Relaxed structures: P-421c Pd4Se(100) on Pm-3m ScF3(110)

3 cells of Pd4Se(100) on 4 of ScF3(110), with [001] along [1-10]; the film is strained by +2.3% and +0.4% in the plane and −1.4% along its normal. The learned potential PET-MAD placed the film on the substrate, for up to three pairs of terminations. DFT then relaxed up to 6 Å on each side of the interface, with the rest of the substrate held and the rest of the film rigid, and the same atoms of each slab alone.

The interface (84 F, 60 Pd, 28 Sc and 15 Se atoms), relaxed in r2SCAN+rVV10:
187
Lattice="0 5.7015 0 -16.1263 0 0 0 0 48" pbc="T T F"
F -12.095 0.717 7.325
F -8.063 0.717 7.325
F -4.032 0.717 7.325
F 0 0.717 7.325
Sc -16.121 0.013 9.013
Sc -12.089 0.013 9.013
Sc -8.058 0.013 9.013
Sc -4.026 0.013 9.013
F -14.106 5.467 9.043
F -10.074 5.467 9.043
F -6.043 5.467 9.043
F -2.011 5.467 9.043
F -12.095 4.084 10.244
F -8.064 4.084 10.244
F -4.032 4.084 10.244
F -0.001 4.084 10.244
F -12.093 1.382 10.418
F -8.062 1.382 10.418
F -4.03 1.382 10.418
F 0.001 1.382 10.418
Sc -16.123 2.854 11.804
F -14.108 2.851 11.829
Sc -12.092 2.854 11.804
F -10.076 2.851 11.829
Sc -8.06 2.854 11.804
F -6.045 2.851 11.829
Sc -4.029 2.854 11.804
F -2.013 2.851 11.829
F -12.095 1.425 13.221
F -8.063 1.425 13.221
F -4.032 1.425 13.221
F 0 1.425 13.221
F -12.095 4.276 13.221
F -8.063 4.276 13.221
F -4.032 4.276 13.221
F 0 4.276 13.221
F -14.111 0 14.646
Sc -12.095 0 14.646
F -10.079 0 14.646
Sc -8.063 0 14.646
F -6.047 0 14.646
Sc -4.032 0 14.646
F -2.016 0 14.646
Sc 0 0 14.646
F -12.095 1.425 16.071
F -8.063 1.425 16.071
F -4.032 1.425 16.071
F 0 1.425 16.071
F -12.095 4.276 16.071
F -8.063 4.276 16.071
F -4.032 4.276 16.071
F 0 4.276 16.071
F -14.111 2.851 17.497
Sc -12.095 2.851 17.497
F -10.079 2.851 17.497
Sc -8.063 2.851 17.497
F -6.047 2.851 17.497
Sc -4.032 2.851 17.497
F -2.016 2.851 17.497
Sc 0 2.851 17.497
F -12.095 1.425 18.922
F -8.063 1.425 18.922
F -4.032 1.425 18.922
F 0 1.425 18.922
F -12.095 4.276 18.922
F -8.063 4.276 18.922
F -4.032 4.276 18.922
F 0 4.276 18.922
F -14.111 0 20.348
Sc -12.095 0 20.348
F -10.079 0 20.348
Sc -8.063 0 20.348
F -6.047 0 20.348
Sc -4.032 0 20.348
F -2.016 0 20.348
Sc 0 0 20.348
F -12.095 1.425 21.773
F -8.063 1.425 21.773
F -4.032 1.425 21.773
F 0 1.425 21.773
F -12.095 4.276 21.773
F -8.063 4.276 21.773
F -4.032 4.276 21.773
F 0 4.276 21.773
Sc -12.101 2.833 23.198
Sc -8.053 2.849 23.184
Sc -4.025 2.837 23.211
Sc -16.119 2.851 23.204
F -14.104 2.888 23.175
F -10.074 2.859 23.228
F -6.046 2.87 23.181
F -2.009 2.857 23.245
F -16.034 1.179 24.336
F -4.072 1.156 24.336
F -12.155 1.187 24.416
F -8.037 1.263 24.465
F -12.13 4.042 24.787
F -7.997 4.045 24.791
F -16.1 4.134 24.762
F -4.036 4.109 24.776
F -10.051 5.383 25.918
Sc -12.042 0.005 25.991
Sc -8.06 0.019 25.963
Sc -4.036 0.058 26.002
Sc -0.01 0.091 25.991
F -2.007 5.628 26.047
F -6.06 5.54 26.11
F -14.07 5.42 26.205
F -15.951 1.798 26.849
F -4.072 1.824 26.807
F -11.838 1.505 27.099
F -8.281 1.26 27.353
Pd -14.998 4.345 28.155
Pd -3.957 3.552 28.574
Pd -4.279 0.567 28.825
Se -11.169 4.161 28.838
Pd -15.437 1.163 29.026
Pd -1.676 5.001 29.155
Pd -10.707 1.768 29.387
Pd -8.696 3.632 29.424
Pd -12.882 0.114 29.519
Pd -6.283 4.604 29.464
Pd -2.102 1.885 29.57
Se -6.001 2.238 29.552
Pd -13.149 2.974 29.677
Pd -8.056 0.896 29.83
Se -0.203 3.248 29.798
Pd -3.897 4.794 30.95
Pd -15.069 4.993 30.907
Pd -10.261 5.164 30.91
Pd -4.154 2.109 31.387
Pd -14.966 2.193 31.591
Pd -9.528 2.422 31.719
Pd -1.266 0.476 31.766
Pd -12.126 1.401 31.765
Pd -6.812 2.853 31.793
Pd -1.572 3.37 31.922
Pd -6.544 5.634 31.948
Pd -12.581 4.118 32.113
Se -8.772 0.351 32.763
Se -14.028 0.333 32.868
Se -3.394 0.35 32.91
Pd -4.785 4.055 33.495
Pd -15.55 4.156 33.541
Pd -10.216 4.21 33.571
Pd -16.104 1.272 34.04
Pd -10.729 1.272 34.04
Pd -5.353 1.272 34.04
Pd -13.419 2.349 34.228
Pd -8.044 2.349 34.228
Pd -2.668 2.349 34.228
Pd -12.883 5.203 34.764
Pd -7.508 5.203 34.764
Pd -2.133 5.203 34.764
Se -11.442 3.235 35.429
Se -6.066 3.235 35.429
Se -0.691 3.235 35.429
Pd -15.365 5.194 36.129
Pd -9.99 5.194 36.129
Pd -4.614 5.194 36.129
Pd -14.843 2.39 36.645
Pd -9.467 2.39 36.645
Pd -4.092 2.39 36.645
Pd -12.182 1.276 36.781
Pd -6.807 1.276 36.781
Pd -1.431 1.276 36.781
Pd -12.626 4.153 37.316
Pd -7.251 4.153 37.316
Pd -1.875 4.153 37.316
Se -14.171 0.429 38.059
Se -8.796 0.429 38.059
Se -3.42 0.429 38.059
Pd -15.477 4.197 38.86
Pd -10.101 4.197 38.86
Pd -4.726 4.197 38.86
Pd -16.12 1.403 39.185
Pd -10.744 1.403 39.185
Pd -5.369 1.403 39.185
Pd -13.391 2.377 39.371
Pd -8.015 2.377 39.371
Pd -2.64 2.377 39.371
Pd -12.694 5.211 39.792
Pd -7.319 5.211 39.792
Pd -1.944 5.211 39.792
Se -11.498 3.246 40.617
Se -6.123 3.246 40.617
Se -0.747 3.246 40.617

The strained slab of P-421c Pd4Se(100) alone (60 Pd and 15 Se atoms), relaxed in r2SCAN+rVV10:
75
Lattice="0 5.7015 0 -16.1263 0 0 0 0 25.6" pbc="T T F"
Pd -14.84 4.384 6.571
Pd -4.049 3.439 7.219
Se -11.137 4.042 7.231
Pd -4.435 0.74 7.423
Pd -15.379 1.138 7.432
Se -6.379 2.231 7.562
Pd -1.81 4.933 7.686
Pd -10.716 1.679 7.822
Pd -8.694 3.538 7.809
Pd -12.837 0.038 7.923
Pd -2.044 1.857 7.862
Pd -6.294 4.636 7.867
Pd -13.139 2.883 8.056
Se -0.148 3.245 8.056
Pd -8.188 0.735 8.23
Pd -15.099 4.948 9.33
Pd -10.307 5.048 9.328
Pd -3.972 4.793 9.457
Pd -3.961 2.13 9.869
Pd -14.976 2.204 9.99
Pd -6.642 2.664 9.977
Pd -9.441 2.381 10.139
Pd -1.279 0.517 10.164
Pd -12.104 1.395 10.172
Pd -1.506 3.405 10.26
Pd -6.549 5.524 10.365
Pd -12.622 4.092 10.506
Se -8.763 0.296 11.182
Se -14.021 0.333 11.258
Se -3.377 0.343 11.35
Pd -4.79 4.016 11.931
Pd -15.537 4.147 11.956
Pd -10.227 4.173 11.963
Pd -16.084 1.256 12.442
Pd -10.709 1.256 12.442
Pd -5.333 1.256 12.442
Pd -13.399 2.333 12.629
Pd -8.024 2.333 12.629
Pd -2.648 2.333 12.629
Pd -12.864 5.186 13.166
Pd -7.488 5.186 13.166
Pd -2.113 5.186 13.166
Se -11.422 3.218 13.831
Se -6.046 3.218 13.831
Se -0.671 3.218 13.831
Pd -15.345 5.178 14.531
Pd -9.97 5.178 14.531
Pd -4.594 5.178 14.531
Pd -14.823 2.374 15.046
Pd -9.447 2.374 15.046
Pd -4.072 2.374 15.046
Pd -12.162 1.26 15.183
Pd -6.787 1.26 15.183
Pd -1.411 1.26 15.183
Pd -12.606 4.137 15.717
Pd -7.231 4.137 15.717
Pd -1.855 4.137 15.717
Se -14.151 0.412 16.46
Se -8.776 0.412 16.46
Se -3.4 0.412 16.46
Pd -15.457 4.181 17.262
Pd -10.081 4.181 17.262
Pd -4.706 4.181 17.262
Pd -16.1 1.386 17.587
Pd -10.724 1.386 17.587
Pd -5.349 1.386 17.587
Pd -13.371 2.361 17.772
Pd -7.995 2.361 17.772
Pd -2.62 2.361 17.772
Pd -12.675 5.194 18.193
Pd -7.299 5.194 18.193
Pd -1.924 5.194 18.193
Se -11.478 3.23 19.018
Se -6.103 3.23 19.018
Se -0.727 3.23 19.018

The interface (84 F, 60 Pd, 28 Sc and 15 Se atoms), relaxed in r2SCAN+rVV10:
187
Lattice="0 5.7015 0 -16.1263 0 0 0 0 48" pbc="T T F"
F -12.095 0.717 7.373
F -8.063 0.717 7.373
F -4.032 0.717 7.373
F 0 0.717 7.373
Sc -16.121 0.013 9.061
Sc -12.089 0.013 9.061
Sc -8.058 0.013 9.061
Sc -4.026 0.013 9.061
F -14.106 5.467 9.091
F -10.074 5.467 9.091
F -6.043 5.467 9.091
F -2.011 5.467 9.091
F -12.095 4.084 10.293
F -8.064 4.084 10.293
F -4.032 4.084 10.293
F -0.001 4.084 10.293
F -12.093 1.382 10.466
F -8.062 1.382 10.466
F -4.03 1.382 10.466
F 0.001 1.382 10.466
Sc -16.123 2.854 11.852
F -14.108 2.851 11.878
Sc -12.092 2.854 11.852
F -10.076 2.851 11.878
Sc -8.06 2.854 11.852
F -6.045 2.851 11.878
Sc -4.029 2.854 11.852
F -2.013 2.851 11.878
F -12.095 1.425 13.269
F -8.063 1.425 13.269
F -4.032 1.425 13.269
F 0 1.425 13.269
F -12.095 4.276 13.269
F -8.063 4.276 13.269
F -4.032 4.276 13.269
F 0 4.276 13.269
F -14.111 0 14.694
Sc -12.095 0 14.694
F -10.079 0 14.694
Sc -8.063 0 14.694
F -6.047 0 14.694
Sc -4.032 0 14.694
F -2.016 0 14.694
Sc 0 0 14.694
F -12.095 1.425 16.12
F -8.063 1.425 16.12
F -4.032 1.425 16.12
F 0 1.425 16.12
F -12.095 4.276 16.12
F -8.063 4.276 16.12
F -4.032 4.276 16.12
F 0 4.276 16.12
F -14.111 2.851 17.545
Sc -12.095 2.851 17.545
F -10.079 2.851 17.545
Sc -8.063 2.851 17.545
F -6.047 2.851 17.545
Sc -4.032 2.851 17.545
F -2.016 2.851 17.545
Sc 0 2.851 17.545
F -12.095 1.425 18.971
F -8.063 1.425 18.971
F -4.032 1.425 18.971
F 0 1.425 18.971
F -12.095 4.276 18.971
F -8.063 4.276 18.971
F -4.032 4.276 18.971
F 0 4.276 18.971
F -14.111 0 20.396
Sc -12.095 0 20.396
F -10.079 0 20.396
Sc -8.063 0 20.396
F -6.047 0 20.396
Sc -4.032 0 20.396
F -2.016 0 20.396
Sc 0 0 20.396
F -12.095 1.425 21.821
F -8.063 1.425 21.821
F -4.032 1.425 21.821
F 0 1.425 21.821
F -12.095 4.276 21.821
F -8.063 4.276 21.821
F -4.032 4.276 21.821
F 0 4.276 21.821
Sc -16.12 2.829 23.249
Sc -12.107 2.825 23.247
F -6.051 2.809 23.216
F -14.109 2.856 23.19
Sc -8.061 2.862 23.227
Sc -4.026 2.847 23.253
F -10.08 2.905 23.271
F -2.013 2.906 23.264
F -12.165 1.177 24.437
F -16.091 1.218 24.485
F -8.124 1.319 24.514
F -3.929 1.303 24.561
F -12.174 4.027 24.847
F -16.034 4.075 24.803
F -4.153 4.087 24.817
F -7.969 4.052 24.857
F -10.075 5.545 25.84
F -6.055 0.104 25.935
Sc -8.07 0.048 25.975
F -2.027 5.311 26.003
Sc -12.098 5.692 26.025
Sc -4.014 0.025 26.066
Sc -0.026 5.688 26.056
F -14.116 5.541 26.244
F -12.03 1.556 27.093
F -0.34 1.49 27.168
F -8.177 1.135 27.508
F -3.759 1.228 27.473
Se -10.965 4.143 28.524
Se -5.442 4.1 28.483
Se -0.126 4.167 28.576
Pd -1.356 2.066 29.198
Pd -6.741 2.154 29.219
Pd -12.162 2.096 29.259
Pd -7.412 4.923 29.739
Pd -12.855 4.982 29.794
Pd -2.077 4.964 29.775
Pd -10.197 0.231 29.991
Pd -15.555 0.271 30.04
Pd -4.811 0.262 29.971
Pd -14.935 3.122 30.319
Pd -9.575 3.126 30.279
Pd -4.209 3.158 30.333
Se -8.171 1.212 30.987
Se -2.808 1.256 31.006
Se -13.539 1.247 31.088
Pd -12.023 3.161 31.738
Pd -1.303 3.159 31.728
Pd -6.676 3.153 31.751
Pd -11.58 0.353 32.348
Pd -6.221 0.353 32.318
Pd -0.87 0.352 32.34
Pd -8.864 4.93 32.424
Pd -3.502 4.954 32.437
Pd -14.243 4.924 32.457
Pd -9.391 2.11 32.934
Pd -14.807 2.112 32.969
Pd -4.03 2.116 32.957
Se -10.846 4.072 33.672
Se -5.484 4.079 33.665
Se -0.121 4.079 33.671
Pd -12.317 2.129 34.307
Pd -6.942 2.129 34.307
Pd -1.567 2.129 34.307
Pd -12.85 4.983 34.844
Pd -7.475 4.983 34.844
Pd -2.099 4.983 34.844
Pd -15.541 0.359 35.032
Pd -10.165 0.359 35.032
Pd -4.79 0.359 35.032
Pd -15.005 3.212 35.568
Pd -9.63 3.212 35.568
Pd -4.254 3.212 35.568
Se -13.535 1.236 36.219
Se -8.16 1.236 36.219
Se -2.784 1.236 36.219
Pd -12.09 3.23 36.956
Pd -6.715 3.23 36.956
Pd -1.339 3.23 36.956
Pd -11.601 0.387 37.442
Pd -6.225 0.387 37.442
Pd -0.85 0.387 37.442
Pd -14.369 4.984 37.563
Pd -8.993 4.984 37.563
Pd -3.618 4.984 37.563
Pd -14.727 2.177 38.081
Pd -9.352 2.177 38.081
Pd -3.976 2.177 38.081
Se -10.959 4.095 39.03
Se -5.583 4.095 39.03
Se -0.208 4.095 39.03
Pd -12.321 2.148 39.602
Pd -6.945 2.148 39.602
Pd -1.57 2.148 39.602
Pd -12.948 5.206 39.854
Pd -7.573 5.206 39.854
Pd -2.197 5.206 39.854
Pd -15.483 0.464 40.022
Pd -10.107 0.464 40.022
Pd -4.732 0.464 40.022
Pd -14.754 3.129 40.547
Pd -9.379 3.129 40.547
Pd -4.003 3.129 40.547

The strained slab of P-421c Pd4Se(100) alone (60 Pd and 15 Se atoms), relaxed in r2SCAN+rVV10:
75
Lattice="0 5.7015 0 -16.1263 0 0 0 0 25.6" pbc="T T F"
Se -10.9 4.026 6.796
Se -5.524 4.027 6.796
Se -0.148 4.027 6.797
Pd -12.09 2.044 7.579
Pd -6.715 2.045 7.579
Pd -1.34 2.044 7.579
Pd -12.821 4.857 8.04
Pd -7.446 4.858 8.039
Pd -2.07 4.858 8.04
Pd -15.571 0.152 8.253
Pd -10.196 0.151 8.253
Pd -4.82 0.152 8.253
Pd -14.972 3.082 8.616
Pd -9.596 3.083 8.615
Pd -4.222 3.083 8.616
Se -13.586 1.153 9.291
Se -8.212 1.153 9.291
Se -2.836 1.153 9.291
Pd -12.079 3.124 10.077
Pd -6.706 3.124 10.077
Pd -1.33 3.124 10.077
Pd -11.593 0.324 10.612
Pd -6.218 0.324 10.612
Pd -0.842 0.323 10.612
Pd -14.249 4.892 10.729
Pd -8.874 4.892 10.73
Pd -3.499 4.892 10.729
Pd -14.779 2.069 11.252
Pd -9.403 2.07 11.252
Pd -4.028 2.07 11.252
Se -10.864 4.035 11.963
Se -5.488 4.035 11.963
Se -0.113 4.035 11.963
Pd -12.323 2.078 12.601
Pd -6.948 2.078 12.601
Pd -1.573 2.078 12.601
Pd -12.856 4.932 13.138
Pd -7.481 4.932 13.138
Pd -2.105 4.932 13.138
Pd -15.547 0.308 13.326
Pd -10.171 0.308 13.326
Pd -4.796 0.308 13.326
Pd -15.011 3.161 13.862
Pd -9.636 3.161 13.862
Pd -4.26 3.161 13.862
Se -13.541 1.184 14.513
Se -8.166 1.184 14.513
Se -2.79 1.184 14.513
Pd -12.096 3.179 15.251
Pd -6.721 3.179 15.251
Pd -1.345 3.179 15.251
Pd -11.607 0.336 15.737
Pd -6.231 0.336 15.737
Pd -0.856 0.336 15.737
Pd -14.375 4.933 15.858
Pd -8.999 4.933 15.858
Pd -3.624 4.933 15.858
Pd -14.733 2.126 16.375
Pd -9.358 2.126 16.375
Pd -3.982 2.126 16.375
Se -10.965 4.044 17.325
Se -5.59 4.044 17.325
Se -0.214 4.044 17.325
Pd -12.327 2.097 17.896
Pd -6.951 2.097 17.896
Pd -1.576 2.097 17.896
Pd -12.954 5.155 18.148
Pd -7.579 5.155 18.148
Pd -2.203 5.155 18.148
Pd -15.489 0.412 18.316
Pd -10.113 0.412 18.316
Pd -4.738 0.412 18.316
Pd -14.76 3.078 18.842
Pd -9.385 3.078 18.842
Pd -4.01 3.078 18.842
